Relaxed structures from a DFT study of As substituting for Si at the (112)[1-10] symmetric tilt grain boundary in C11b WSi2

They can include metastable forms and reference structures, such as a clean host or a free molecule. Learned potentials proposed many of the starting structures, and made any amorphous part.

A periodic cell (1 As, 111 Si and 56 W atoms), relaxed in r2SCAN with the first 20 atoms held:
168
Lattice="9.0838 0 0 4.5419 9.0292 0 0 0 28.2656" pbc="T T T"
W 1.135 0.499 0
W 5.677 0.499 0
W 5.677 5.014 0
W 10.219 5.014 0
Si 3.406 3.992 1.119
Si 7.948 3.992 1.119
Si 7.948 8.506 1.119
Si 12.49 8.506 1.119
Si 5.677 2.716 1.341
Si 10.219 2.716 1.341
Si 5.677 7.231 1.341
Si 10.219 7.231 1.341
Si 5.677 2.716 26.925
Si 10.219 2.716 26.925
Si 5.677 7.231 26.925
Si 10.219 7.231 26.925
Si 3.406 3.992 27.147
Si 7.948 3.992 27.147
Si 7.948 8.506 27.147
Si 12.49 8.506 27.147
W 3.406 1.677 2.213
W 7.948 1.677 2.213
W 3.406 6.192 2.213
W 7.948 6.192 2.213
Si 1.135 0.54 2.757
Si 5.677 0.54 2.759
Si 5.677 5.054 2.757
Si 10.219 5.055 2.758
Si 3.406 3.943 3.555
Si 7.948 3.943 3.555
Si 7.948 8.458 3.554
Si 12.489 8.458 3.554
W 5.677 2.807 4.099
W 10.219 2.808 4.097
W 5.677 7.322 4.098
W 10.219 7.322 4.099
Si 3.406 1.687 4.755
Si 7.948 1.687 4.755
Si 3.406 6.202 4.755
Si 7.948 6.202 4.755
Si 1.135 0.547 5.411
Si 5.677 0.547 5.418
Si 5.677 5.06 5.417
Si 10.219 5.062 5.418
W 3.405 3.949 6.106
W 7.948 3.949 6.106
W 7.947 8.464 6.104
W 12.49 8.464 6.104
Si 5.677 2.825 6.709
Si 10.218 2.829 6.707
Si 5.677 7.343 6.705
Si 10.219 7.346 6.711
Si 3.405 1.689 7.409
Si 7.948 1.689 7.409
Si 3.404 6.203 7.408
Si 7.949 6.203 7.408
W 1.135 0.571 8.02
W 5.676 0.574 8.03
W 5.676 5.08 8.024
W 10.218 5.093 8.028
Si 3.412 3.974 8.706
Si 7.941 3.974 8.706
Si 7.958 8.481 8.697
Si 12.479 8.481 8.697
Si 10.218 2.882 9.345
Si 5.676 7.301 9.337
Si 5.676 2.834 9.366
Si 10.218 7.346 9.373
W 3.402 1.708 10.037
W 7.95 1.708 10.037
W 3.41 6.229 10.037
W 7.942 6.229 10.037
As 1.134 0.576 10.584
Si 5.676 0.579 10.576
Si 5.676 5.083 10.579
Si 10.218 5.099 10.585
Si 3.405 3.978 11.375
Si 7.948 3.978 11.376
Si 7.992 8.471 11.391
Si 12.444 8.471 11.391
W 5.676 2.838 11.913
W 10.218 2.846 11.917
W 5.676 7.347 11.92
W 10.218 7.349 11.925
Si 3.409 1.8 12.803
Si 7.944 1.8 12.803
Si 3.413 6.308 12.804
Si 7.939 6.308 12.804
Si 5.676 0.527 13.022
Si 5.676 5.038 13.021
Si 10.218 5.041 13.026
Si 1.135 0.518 13.078
W 3.407 4.019 14.134
W 7.945 4.019 14.134
W 7.95 8.531 14.131
W 12.487 8.531 14.131
Si 1.134 0.531 15.293
Si 5.676 0.527 15.26
Si 5.677 5.041 15.26
Si 10.218 5.042 15.261
Si 3.408 1.801 15.484
Si 7.945 1.801 15.484
Si 3.406 6.315 15.485
Si 7.948 6.315 15.485
W 5.676 2.84 16.351
W 10.218 2.841 16.355
W 5.676 7.353 16.355
W 10.218 7.356 16.35
Si 3.405 3.977 16.905
Si 7.947 3.977 16.905
Si 7.947 8.491 16.906
Si 12.489 8.491 16.907
Si 1.135 0.574 17.711
Si 5.676 0.575 17.698
Si 5.676 5.088 17.698
Si 10.218 5.09 17.699
W 3.406 1.711 18.237
W 7.947 1.711 18.237
W 3.405 6.225 18.236
W 7.947 6.225 18.236
Si 5.676 2.83 18.9
Si 10.218 2.832 18.902
Si 5.676 7.343 18.902
Si 10.218 7.345 18.899
Si 3.406 3.971 19.563
Si 7.947 3.971 19.563
Si 7.948 8.485 19.564
Si 12.489 8.485 19.564
W 1.135 0.57 20.246
W 5.677 0.569 20.243
W 5.677 5.084 20.243
W 10.218 5.084 20.244
Si 3.406 1.69 20.858
Si 7.947 1.69 20.858
Si 3.406 6.204 20.858
Si 7.948 6.204 20.858
Si 5.677 2.828 21.553
Si 10.219 2.828 21.554
Si 5.677 7.342 21.554
Si 10.219 7.343 21.553
W 3.406 3.948 22.164
W 7.948 3.948 22.164
W 7.948 8.463 22.165
W 12.49 8.463 22.165
Si 1.135 0.547 22.849
Si 5.677 0.547 22.847
Si 5.677 5.061 22.848
Si 10.219 5.062 22.848
Si 3.406 1.687 23.51
Si 7.948 1.687 23.51
Si 3.406 6.202 23.51
Si 7.948 6.202 23.51
W 5.677 2.807 24.17
W 10.219 2.807 24.171
W 5.677 7.322 24.17
W 10.219 7.322 24.17
Si 3.406 3.943 24.711
Si 7.948 3.943 24.711
Si 7.948 8.458 24.711
Si 12.49 8.458 24.711
Si 1.135 0.541 25.505
Si 5.677 0.541 25.505
Si 5.677 5.055 25.505
Si 10.219 5.056 25.505
W 3.406 1.678 26.056
W 7.948 1.678 26.056
W 3.406 6.192 26.055
W 7.948 6.192 26.055

A periodic cell (1 As, 111 Si and 56 W atoms), relaxed in r2SCAN with the first 20 atoms held:
168
Lattice="9.0838 0 0 4.5419 9.0292 0 0 0 28.2656" pbc="T T T"
W 1.135 0.499 0
W 5.677 0.499 0
W 5.677 5.014 0
W 10.219 5.014 0
Si 3.406 3.992 1.119
Si 7.948 3.992 1.119
Si 7.948 8.506 1.119
Si 12.49 8.506 1.119
Si 5.677 2.716 1.341
Si 10.219 2.716 1.341
Si 5.677 7.231 1.341
Si 10.219 7.231 1.341
Si 5.677 2.716 26.925
Si 10.219 2.716 26.925
Si 5.677 7.231 26.925
Si 10.219 7.231 26.925
Si 3.406 3.992 27.147
Si 7.948 3.992 27.147
Si 7.948 8.506 27.147
Si 12.49 8.506 27.147
W 3.406 1.677 2.215
W 7.948 1.677 2.215
W 3.406 6.192 2.215
W 7.949 6.192 2.215
Si 1.135 0.542 2.767
Si 5.677 0.541 2.764
Si 5.677 5.056 2.764
Si 10.219 5.055 2.766
Si 3.405 3.943 3.559
Si 7.948 3.943 3.559
Si 7.947 8.458 3.56
Si 12.49 8.458 3.56
W 5.677 2.808 4.101
W 10.219 2.807 4.105
W 5.677 7.323 4.102
W 10.219 7.322 4.103
Si 3.405 1.688 4.763
Si 7.948 1.688 4.763
Si 3.405 6.202 4.761
Si 7.948 6.202 4.761
Si 1.135 0.55 5.436
Si 5.677 0.547 5.425
Si 5.677 5.062 5.425
Si 10.219 5.061 5.428
W 3.405 3.947 6.112
W 7.948 3.947 6.111
W 7.947 8.465 6.111
W 12.49 8.465 6.111
Si 5.676 2.826 6.716
Si 10.218 2.829 6.73
Si 5.676 7.346 6.715
Si 10.218 7.343 6.722
Si 3.403 1.688 7.419
Si 7.949 1.688 7.418
Si 3.405 6.206 7.414
Si 7.948 6.206 7.414
W 5.676 0.571 8.032
W 5.676 5.082 8.026
W 10.218 5.083 8.038
W 1.134 0.574 8.059
Si 3.403 3.97 8.715
Si 7.949 3.97 8.715
Si 7.946 8.491 8.723
Si 12.49 8.491 8.724
Si 5.676 7.348 9.321
Si 5.676 2.832 9.37
Si 10.218 2.812 9.402
Si 10.218 7.344 9.37
W 3.4 6.231 10.034
W 7.952 6.231 10.034
W 3.403 1.714 10.058
W 7.949 1.714 10.058
Si 5.676 0.565 10.568
Si 5.676 5.098 10.582
Si 10.218 5.086 10.581
Si 1.134 0.576 10.712
Si 3.401 3.985 11.37
Si 7.95 3.985 11.37
Si 7.92 8.506 11.393
Si 12.515 8.506 11.393
W 5.675 2.847 11.903
W 5.676 7.283 11.876
W 10.218 7.354 11.922
W 10.217 2.854 11.987
Si 3.461 1.787 12.745
Si 7.888 1.787 12.744
Si 3.366 6.294 12.763
Si 7.986 6.293 12.764
Si 5.676 0.541 12.994
Si 5.676 5.036 13.006
Si 10.218 5.056 13.019
As 1.13 1.38 14.132
W 3.412 4.03 14.132
W 7.939 4.03 14.132
Si 5.677 8.02 14.133
W 8.094 8.514 14.132
W 12.343 8.515 14.132
Si 10.218 5.056 15.246
Si 5.676 0.541 15.271
Si 5.676 5.036 15.259
Si 3.461 1.787 15.52
Si 7.889 1.787 15.521
Si 3.366 6.294 15.502
Si 7.986 6.293 15.502
W 10.217 2.853 16.278
W 10.218 7.354 16.343
W 5.675 2.847 16.362
W 5.676 7.283 16.389
Si 3.401 3.985 16.895
Si 7.95 3.985 16.895
Si 7.92 8.506 16.872
Si 12.515 8.506 16.872
Si 1.135 0.576 17.554
Si 5.676 0.565 17.697
Si 5.676 5.098 17.684
Si 10.218 5.086 17.684
W 3.403 1.714 18.207
W 7.949 1.714 18.207
W 3.4 6.231 18.231
W 7.952 6.231 18.231
Si 5.676 2.831 18.895
Si 10.218 2.812 18.863
Si 5.676 7.348 18.945
Si 10.218 7.344 18.895
Si 7.946 8.491 19.542
Si 12.49 8.491 19.542
Si 3.403 3.97 19.551
Si 7.949 3.97 19.551
W 1.134 0.574 20.206
W 5.676 0.571 20.234
W 5.676 5.081 20.239
W 10.218 5.083 20.227
Si 3.403 1.688 20.847
Si 7.949 1.688 20.847
Si 3.405 6.206 20.851
Si 7.948 6.206 20.851
Si 5.676 2.826 21.549
Si 10.218 2.829 21.536
Si 10.218 7.343 21.543
Si 5.676 7.346 21.55
W 3.405 3.947 22.154
W 7.948 3.947 22.154
W 7.947 8.465 22.154
W 12.49 8.465 22.154
Si 1.135 0.55 22.829
Si 5.677 0.547 22.84
Si 5.677 5.062 22.84
Si 10.219 5.06 22.838
Si 3.405 1.688 23.503
Si 7.948 1.688 23.503
Si 3.405 6.202 23.504
Si 7.948 6.202 23.504
W 5.677 2.808 24.165
W 10.219 2.807 24.16
W 5.677 7.323 24.164
W 10.219 7.322 24.162
Si 3.405 3.943 24.707
Si 7.948 3.943 24.707
Si 7.947 8.458 24.706
Si 12.49 8.458 24.706
Si 1.135 0.542 25.498
Si 5.677 0.541 25.501
Si 5.677 5.056 25.5
Si 10.219 5.056 25.5
W 3.406 1.677 26.051
W 7.948 1.677 26.051
W 3.406 6.192 26.051
W 7.949 6.192 26.051

A periodic cell (112 Si and 56 W atoms), relaxed in r2SCAN with the first 20 atoms held:
168
Lattice="9.0838 0 0 4.5419 9.0292 0 0 0 28.2656" pbc="T T T"
W 1.135 0.499 0
W 5.677 0.499 0
W 5.677 5.014 0
W 10.219 5.014 0
Si 3.406 3.992 1.119
Si 7.948 3.992 1.119
Si 7.948 8.506 1.119
Si 12.49 8.506 1.119
Si 5.677 2.716 1.341
Si 10.219 2.716 1.341
Si 5.677 7.231 1.341
Si 10.219 7.231 1.341
Si 5.677 2.716 26.925
Si 10.219 2.716 26.925
Si 5.677 7.231 26.925
Si 10.219 7.231 26.925
Si 3.406 3.992 27.147
Si 7.948 3.992 27.147
Si 7.948 8.506 27.147
Si 12.49 8.506 27.147
W 3.406 1.677 2.216
W 7.948 1.677 2.216
W 3.406 6.192 2.216
W 7.948 6.192 2.216
Si 1.135 0.541 2.77
Si 5.677 0.541 2.767
Si 5.677 5.056 2.768
Si 10.219 5.055 2.768
Si 3.406 3.943 3.561
Si 7.948 3.943 3.561
Si 7.947 8.457 3.562
Si 12.49 8.457 3.562
W 5.677 2.808 4.103
W 10.219 2.806 4.106
W 5.677 7.322 4.106
W 10.219 7.322 4.104
Si 3.406 1.686 4.766
Si 7.948 1.686 4.766
Si 3.406 6.201 4.765
Si 7.947 6.201 4.765
Si 1.135 0.547 5.443
Si 5.677 0.547 5.428
Si 5.677 5.062 5.432
Si 10.218 5.061 5.429
W 3.405 3.946 6.113
W 7.949 3.946 6.113
W 7.946 8.463 6.115
W 12.49 8.463 6.115
Si 5.676 2.828 6.724
Si 10.218 2.825 6.726
Si 5.676 7.343 6.729
Si 10.218 7.343 6.725
Si 3.405 1.686 7.423
Si 7.948 1.686 7.423
Si 3.407 6.206 7.421
Si 7.946 6.205 7.421
W 5.676 0.569 8.033
W 5.676 5.082 8.035
W 10.218 5.083 8.036
W 1.134 0.568 8.064
Si 3.406 3.97 8.718
Si 7.947 3.97 8.718
Si 7.943 8.487 8.73
Si 12.493 8.487 8.73
Si 5.676 2.831 9.382
Si 10.218 2.804 9.363
Si 10.218 7.343 9.373
Si 5.676 7.36 9.382
W 3.404 6.226 10.039
W 7.948 6.226 10.039
W 3.402 1.71 10.056
W 7.95 1.71 10.056
Si 5.676 0.559 10.571
Si 5.676 5.105 10.593
Si 10.218 5.093 10.576
Si 1.134 0.586 10.744
Si 3.41 3.979 11.368
Si 7.941 3.979 11.368
Si 7.92 8.492 11.404
Si 12.515 8.492 11.404
W 5.676 2.835 11.918
W 10.218 2.888 11.938
W 5.676 7.311 11.936
W 10.217 7.345 11.921
Si 3.424 1.742 12.744
Si 7.927 1.742 12.743
Si 3.381 6.279 12.776
Si 7.97 6.279 12.776
Si 5.676 0.523 13
Si 5.675 5.029 13.014
Si 10.218 5.067 13.016
Si 1.133 1.884 14.133
W 3.377 3.988 14.133
W 7.974 3.987 14.133
Si 5.676 8.548 14.133
W 8.101 8.464 14.133
W 12.335 8.464 14.133
Si 10.218 5.067 15.249
Si 5.676 0.523 15.265
Si 5.676 5.029 15.252
Si 3.424 1.742 15.522
Si 7.927 1.742 15.522
Si 3.382 6.279 15.489
Si 7.971 6.279 15.489
W 5.676 2.835 16.347
W 10.218 2.888 16.327
W 5.676 7.311 16.329
W 10.218 7.345 16.345
Si 3.41 3.979 16.898
Si 7.942 3.979 16.898
Si 7.92 8.492 16.862
Si 12.515 8.492 16.862
Si 1.134 0.586 17.521
Si 5.676 0.559 17.695
Si 5.676 5.105 17.672
Si 10.218 5.093 17.69
W 3.402 1.71 18.209
W 7.95 1.71 18.21
W 3.404 6.226 18.226
W 7.948 6.226 18.226
Si 5.676 2.83 18.884
Si 10.218 2.804 18.903
Si 10.218 7.343 18.893
Si 5.676 7.36 18.884
Si 3.406 3.97 19.547
Si 7.947 3.97 19.547
Si 7.943 8.487 19.535
Si 12.493 8.487 19.535
W 1.135 0.568 20.201
W 5.676 0.569 20.232
W 5.676 5.082 20.231
W 10.218 5.083 20.23
Si 3.405 1.686 20.843
Si 7.948 1.686 20.843
Si 3.407 6.206 20.845
Si 7.946 6.205 20.845
Si 5.676 2.828 21.542
Si 10.218 2.825 21.539
Si 5.677 7.343 21.537
Si 10.218 7.342 21.54
W 3.405 3.946 22.153
W 7.948 3.946 22.153
W 7.947 8.463 22.151
W 12.491 8.463 22.151
Si 1.135 0.547 22.823
Si 5.677 0.547 22.837
Si 5.677 5.062 22.834
Si 10.219 5.061 22.837
Si 3.406 1.687 23.5
Si 7.948 1.686 23.5
Si 3.406 6.202 23.5
Si 7.948 6.202 23.5
W 5.677 2.808 24.162
W 10.219 2.806 24.159
W 5.677 7.322 24.16
W 10.219 7.322 24.161
Si 3.406 3.943 24.705
Si 7.948 3.942 24.705
Si 7.947 8.457 24.704
Si 12.491 8.457 24.704
Si 1.135 0.541 25.495
Si 5.677 0.541 25.499
Si 5.677 5.056 25.497
Si 10.219 5.056 25.498
W 3.406 1.677 26.05
W 7.949 1.677 26.05
W 3.406 6.192 26.05
W 7.948 6.192 26.05

A periodic cell (1 As, 111 Si and 56 W atoms), relaxed in r2SCAN with the first 20 atoms held:
168
Lattice="9.0838 0 0 4.5419 9.0292 0 0 0 28.2656" pbc="T T T"
W 1.135 0.499 0
W 5.677 0.499 0
W 5.677 5.014 0
W 10.219 5.014 0
Si 3.406 3.992 1.119
Si 7.948 3.992 1.119
Si 7.948 8.506 1.119
Si 12.49 8.506 1.119
Si 5.677 2.716 1.341
Si 10.219 2.716 1.341
Si 5.677 7.231 1.341
Si 10.219 7.231 1.341
Si 5.677 2.716 26.925
Si 10.219 2.716 26.925
Si 5.677 7.231 26.925
Si 10.219 7.231 26.925
Si 3.406 3.992 27.147
Si 7.948 3.992 27.147
Si 7.948 8.506 27.147
Si 12.49 8.506 27.147
W 3.406 1.677 2.211
W 7.948 1.677 2.211
W 3.406 6.192 2.212
W 7.948 6.192 2.212
Si 1.135 0.54 2.759
Si 5.677 0.54 2.76
Si 5.677 5.055 2.759
Si 10.219 5.055 2.76
Si 3.406 3.943 3.555
Si 7.948 3.943 3.555
Si 7.948 8.457 3.555
Si 12.489 8.457 3.555
W 5.677 2.807 4.097
W 10.219 2.807 4.096
W 5.677 7.321 4.097
W 10.219 7.321 4.097
Si 3.406 1.687 4.756
Si 7.948 1.687 4.755
Si 3.406 6.201 4.756
Si 7.948 6.201 4.756
Si 1.135 0.546 5.415
Si 5.677 0.546 5.419
Si 5.677 5.06 5.417
Si 10.219 5.061 5.419
W 3.406 3.948 6.104
W 7.947 3.948 6.104
W 7.948 8.463 6.103
W 12.489 8.463 6.103
Si 5.677 2.827 6.712
Si 10.218 2.828 6.712
Si 5.676 7.342 6.711
Si 10.218 7.342 6.712
Si 3.405 1.688 7.408
Si 7.948 1.688 7.408
Si 3.405 6.203 7.408
Si 7.948 6.203 7.409
W 1.135 0.569 8.017
W 5.676 0.57 8.027
W 5.676 5.082 8.025
W 10.218 5.084 8.026
Si 3.406 3.969 8.702
Si 7.947 3.969 8.702
Si 7.947 8.485 8.701
Si 12.489 8.485 8.701
Si 5.676 2.829 9.366
Si 10.218 2.832 9.37
Si 5.676 7.339 9.362
Si 10.218 7.343 9.364
W 3.4 1.709 10.039
W 7.952 1.709 10.039
W 3.408 6.224 10.032
W 7.944 6.224 10.032
Si 1.134 0.566 10.54
Si 5.676 0.573 10.57
Si 5.676 5.081 10.568
Si 10.218 5.087 10.572
Si 7.96 8.48 11.348
Si 12.476 8.48 11.348
Si 3.398 3.983 11.365
Si 7.954 3.983 11.365
W 5.676 2.846 11.91
W 10.218 2.841 11.917
W 10.218 7.349 11.917
W 5.676 7.363 11.911
Si 3.466 1.815 12.775
Si 7.887 1.815 12.775
Si 3.399 6.314 12.791
Si 7.953 6.314 12.791
Si 5.676 0.516 13.012
Si 10.218 5.031 13.014
Si 5.676 5.052 13.009
As 1.134 0.529 13.095
W 3.405 4.022 14.126
W 7.948 4.022 14.126
W 7.988 8.528 14.129
W 12.449 8.528 14.129
Si 5.677 5.044 15.25
Si 1.135 0.548 15.33
Si 5.677 0.524 15.258
Si 10.218 5.039 15.254
Si 3.411 1.802 15.477
Si 7.942 1.802 15.477
Si 3.402 6.314 15.475
Si 7.951 6.314 15.475
W 5.676 2.841 16.347
W 5.676 7.357 16.35
W 10.218 7.353 16.347
W 10.218 2.842 16.356
Si 3.406 3.979 16.899
Si 7.947 3.979 16.899
Si 7.95 8.49 16.905
Si 12.486 8.49 16.905
Si 1.134 0.571 17.731
Si 5.676 0.575 17.695
Si 5.676 5.088 17.693
Si 10.218 5.093 17.695
W 3.406 1.711 18.234
W 7.946 1.711 18.234
W 3.406 6.227 18.232
W 7.946 6.227 18.232
Si 5.676 2.831 18.897
Si 10.218 2.835 18.902
Si 5.676 7.34 18.901
Si 10.218 7.346 18.899
Si 3.406 3.971 19.561
Si 7.947 3.971 19.561
Si 7.948 8.486 19.563
Si 12.488 8.486 19.563
W 1.135 0.57 20.248
W 5.676 0.57 20.241
W 5.676 5.084 20.24
W 10.218 5.085 20.241
Si 3.406 1.69 20.858
Si 7.947 1.69 20.858
Si 3.406 6.204 20.856
Si 7.947 6.204 20.856
Si 5.677 2.828 21.551
Si 10.218 2.829 21.554
Si 5.677 7.342 21.553
Si 10.219 7.343 21.552
W 3.406 3.949 22.162
W 7.948 3.949 22.162
W 7.948 8.463 22.163
W 12.489 8.463 22.163
Si 5.677 0.547 22.846
Si 5.677 5.061 22.846
Si 10.219 5.062 22.847
Si 1.135 0.547 22.851
Si 3.406 1.688 23.51
Si 7.948 1.688 23.51
Si 3.406 6.202 23.509
Si 7.948 6.202 23.509
W 5.677 2.808 24.169
W 10.219 2.808 24.17
W 5.677 7.322 24.169
W 10.219 7.322 24.169
Si 3.406 3.943 24.711
Si 7.948 3.943 24.711
Si 7.948 8.458 24.711
Si 12.49 8.458 24.711
Si 1.135 0.541 25.506
Si 5.677 0.541 25.505
Si 5.677 5.055 25.505
Si 10.219 5.056 25.505
W 3.406 1.678 26.055
W 7.948 1.677 26.055
W 3.406 6.192 26.055
W 7.948 6.192 26.055

A slab (1 As, 111 Si and 56 W atoms), relaxed in r2SCAN with the first 20 atoms held:
168
Lattice="9.0838 0 0 4.5419 9.0292 0 0 0 40.47" pbc="T T F"
Si 5.676 2.762 17.906
Si 10.218 2.762 17.906
Si 5.676 7.276 17.906
Si 10.218 7.276 17.906
Si 3.405 4.038 18.129
Si 7.947 4.038 18.129
Si 7.947 8.552 18.129
Si 12.489 8.552 18.129
W 1.134 0.542 19.252
W 5.676 0.542 19.252
W 5.676 5.057 19.252
W 10.218 5.057 19.252
Si 3.405 4.036 20.371
Si 7.947 4.036 20.371
Si 7.947 8.551 20.371
Si 12.489 8.551 20.371
Si 5.676 2.761 20.596
Si 10.218 2.761 20.596
Si 5.676 7.275 20.596
Si 10.218 7.275 20.596
Si 3.407 2.213 6.501
Si 7.949 2.213 6.501
Si 3.406 6.728 6.501
Si 7.948 6.728 6.501
W 5.678 2.813 7.374
W 10.219 2.813 7.374
W 5.677 7.328 7.374
W 10.219 7.328 7.374
Si 3.407 4.011 7.985
Si 7.949 4.011 7.985
Si 7.949 8.525 7.985
Si 12.491 8.525 7.985
Si 1.136 0.601 8.484
Si 5.678 0.601 8.484
Si 5.678 5.116 8.484
Si 10.219 5.115 8.485
W 3.407 1.74 9.262
W 7.949 1.74 9.262
W 3.407 6.255 9.261
W 7.949 6.255 9.261
Si 5.678 2.853 9.885
Si 10.22 2.853 9.885
Si 5.678 7.367 9.885
Si 10.22 7.368 9.885
Si 3.407 3.996 10.536
Si 7.949 3.996 10.536
Si 7.949 8.511 10.536
Si 12.491 8.511 10.536
W 1.136 0.605 11.209
W 5.678 0.605 11.209
W 5.678 5.119 11.209
W 10.219 5.119 11.209
Si 3.407 1.729 11.841
Si 7.948 1.729 11.841
Si 3.406 6.243 11.84
Si 7.948 6.243 11.84
Si 5.677 2.862 12.528
Si 10.219 2.862 12.528
Si 5.677 7.376 12.528
Si 10.219 7.376 12.528
W 3.406 3.992 13.15
W 7.948 3.992 13.15
W 7.948 8.507 13.15
W 12.49 8.507 13.15
Si 1.135 0.593 13.814
Si 5.677 0.593 13.814
Si 5.677 5.108 13.813
Si 10.219 5.108 13.813
Si 3.406 1.728 14.491
Si 7.948 1.728 14.491
Si 3.406 6.243 14.491
Si 7.948 6.243 14.491
W 5.677 2.853 15.15
W 10.219 2.853 15.15
W 5.677 7.368 15.15
W 10.219 7.368 15.15
Si 3.406 3.989 15.692
Si 7.947 3.989 15.692
Si 7.947 8.503 15.692
Si 12.489 8.503 15.692
Si 1.135 0.586 16.48
Si 5.676 0.586 16.48
Si 5.677 5.101 16.48
Si 10.218 5.101 16.48
W 3.405 1.722 17.04
W 7.947 1.722 17.04
W 3.406 6.237 17.039
W 7.947 6.237 17.039
W 3.405 1.721 21.465
W 7.947 1.721 21.465
W 3.405 6.235 21.464
W 7.947 6.235 21.464
Si 1.134 0.585 22.017
Si 5.676 0.585 22.017
Si 5.676 5.1 22.018
Si 10.218 5.1 22.018
Si 3.405 3.987 22.809
Si 7.947 3.987 22.809
Si 7.947 8.502 22.809
Si 12.489 8.502 22.809
W 5.676 2.852 23.353
W 10.218 2.852 23.353
W 5.676 7.367 23.352
W 10.218 7.367 23.353
Si 3.405 1.73 24.01
Si 7.947 1.73 24.01
Si 3.405 6.245 24.01
Si 7.947 6.245 24.01
Si 1.134 0.592 24.681
Si 5.676 0.592 24.682
Si 5.676 5.107 24.683
Si 10.218 5.107 24.683
W 3.405 3.993 25.356
W 7.947 3.993 25.356
W 7.947 8.508 25.356
W 12.489 8.508 25.356
Si 5.676 2.869 25.974
Si 10.218 2.87 25.975
Si 5.676 7.385 25.974
Si 10.218 7.384 25.974
Si 3.405 1.733 26.659
Si 7.947 1.733 26.659
Si 3.405 6.247 26.659
Si 7.948 6.247 26.659
W 1.135 0.614 27.294
W 5.676 0.614 27.294
W 5.676 5.129 27.294
W 10.218 5.13 27.295
Si 3.406 4.003 27.958
Si 7.947 4.003 27.958
Si 7.949 8.516 27.956
Si 12.488 8.516 27.956
Si 5.676 2.865 28.62
Si 10.218 2.869 28.622
Si 5.676 7.377 28.622
Si 10.218 7.378 28.622
W 3.404 1.742 29.26
W 7.95 1.742 29.26
W 3.41 6.258 29.261
W 7.943 6.258 29.261
Si 1.135 0.619 29.898
Si 5.677 0.619 29.918
Si 5.677 5.134 29.917
Si 10.218 5.137 29.925
Si 3.404 3.993 30.585
Si 7.95 3.993 30.585
Si 7.951 8.507 30.587
Si 12.486 8.507 30.587
W 5.677 2.881 31.197
W 10.219 2.882 31.205
W 5.676 7.4 31.224
W 10.219 7.391 31.2
Si 3.415 1.746 31.98
Si 7.938 1.746 31.98
Si 3.403 6.258 31.977
Si 7.95 6.259 31.977
Si 1.135 0.64 32.419
Si 5.677 0.637 32.471
Si 5.676 5.134 32.467
Si 10.218 5.158 32.485
W 3.405 3.951 33.094
W 7.946 3.951 33.093
W 7.955 8.479 33.087
W 12.481 8.479 33.087
Si 5.676 3.361 33.974
Si 10.217 3.383 33.985
Si 10.218 7.871 33.953
As 5.676 8.014 34.122
